Relaxed structures: P63/mmc Ru(0001) on I4/mmm Mn2Au(001)

5 cells of Ru(0001) on 3 of Mn2Au(001), with [1-100] along [1-10]; the film is strained by +3.9% and +0.0% in the plane and −0.8% along its normal. The learned potential PET-MAD placed the film on the substrate, for up to three pairs of terminations. DFT then relaxed up to 6 Å on each side of the interface, with the rest of the substrate held and the rest of the film rigid, and the same atoms of each slab alone.

The interface (Au9Mn18Ru30), relaxed in r2SCAN+rVV10:
57
Lattice="3.3062 3.3062 0 -6.6124 3.3062 0 0 0 38.4" pbc="T T F"
Au -1.653 1.653 7.405
Au 1.653 1.653 7.405
Au -1.653 4.959 7.405
Mn 0 0 8.831
Mn -3.306 3.306 8.831
Mn 0 3.306 8.831
Mn -1.653 1.653 10.205
Mn 1.653 1.653 10.205
Mn -1.653 4.959 10.205
Au 0 0 11.631
Au -3.306 3.306 11.631
Au 0 3.306 11.631
Mn -1.653 1.653 13.057
Mn 1.653 1.653 13.057
Mn -1.653 4.959 13.057
Mn -3.298 3.322 14.448
Mn 0.022 3.319 14.445
Mn -3.357 6.558 14.425
Au 1.562 1.565 15.844
Au -1.627 1.686 15.851
Au -1.624 4.972 15.853
Mn -3.452 6.463 17.26
Mn -3.205 3.283 17.442
Mn 0.005 3.422 17.447
Mn -5.113 4.786 18.548
Mn -1.381 1.559 18.564
Mn -1.771 5.197 18.568
Ru -3.846 6.044 20.39
Ru 0.06 2.092 20.544
Ru -4.485 3.333 20.539
Ru -2.7 1.399 20.557
Ru -1.863 3.872 20.556
Ru -1.041 0.893 22.559
Ru -3.028 2.89 22.647
Ru -4.987 4.9 22.557
Ru -2.383 5.539 22.551
Ru -0.386 3.55 22.65
Ru -2.565 1.344 24.701
Ru 0.081 1.994 24.683
Ru -4.583 3.355 24.682
Ru -1.929 4.019 24.703
Ru -3.898 5.986 24.684
Ru -1.04 0.912 26.799
Ru -3.024 2.896 26.799
Ru -0.379 3.557 26.799
Ru -5.008 4.88 26.799
Ru -2.363 5.541 26.799
Ru -2.571 1.362 28.931
Ru 0.073 2.023 28.931
Ru -4.555 3.345 28.931
Ru -1.91 4.006 28.931
Ru -3.894 5.99 28.931
Ru -1.046 0.906 30.963
Ru -3.029 2.889 30.963
Ru -0.384 3.551 30.963
Ru -5.013 4.873 30.963
Ru -2.368 5.534 30.963

The strained slab of P63/mmc Ru(0001) alone (Ru30), relaxed in r2SCAN+rVV10:
30
Lattice="3.3062 3.3062 0 -6.6124 3.3062 0 0 0 24" pbc="T T F"
Ru -2.601 1.328 6.819
Ru 0.044 1.989 6.819
Ru -4.585 3.311 6.819
Ru -1.94 3.972 6.819
Ru -3.923 5.956 6.819
Ru -1.064 0.873 8.827
Ru -3.048 2.857 8.827
Ru -0.403 3.518 8.827
Ru -5.031 4.84 8.827
Ru -2.386 5.502 8.827
Ru -2.611 1.327 10.942
Ru 0.034 1.988 10.942
Ru -4.595 3.311 10.942
Ru -1.95 3.972 10.942
Ru -3.933 5.956 10.942
Ru -1.065 0.876 13.047
Ru -3.049 2.86 13.047
Ru -0.404 3.521 13.047
Ru -5.032 4.844 13.047
Ru -2.387 5.505 13.047
Ru -2.596 1.326 15.179
Ru 0.049 1.987 15.179
Ru -4.58 3.309 15.179
Ru -1.935 3.971 15.179
Ru -3.918 5.954 15.179
Ru -1.07 0.87 17.211
Ru -3.054 2.854 17.211
Ru -0.409 3.515 17.211
Ru -5.037 4.837 17.211
Ru -2.393 5.498 17.211
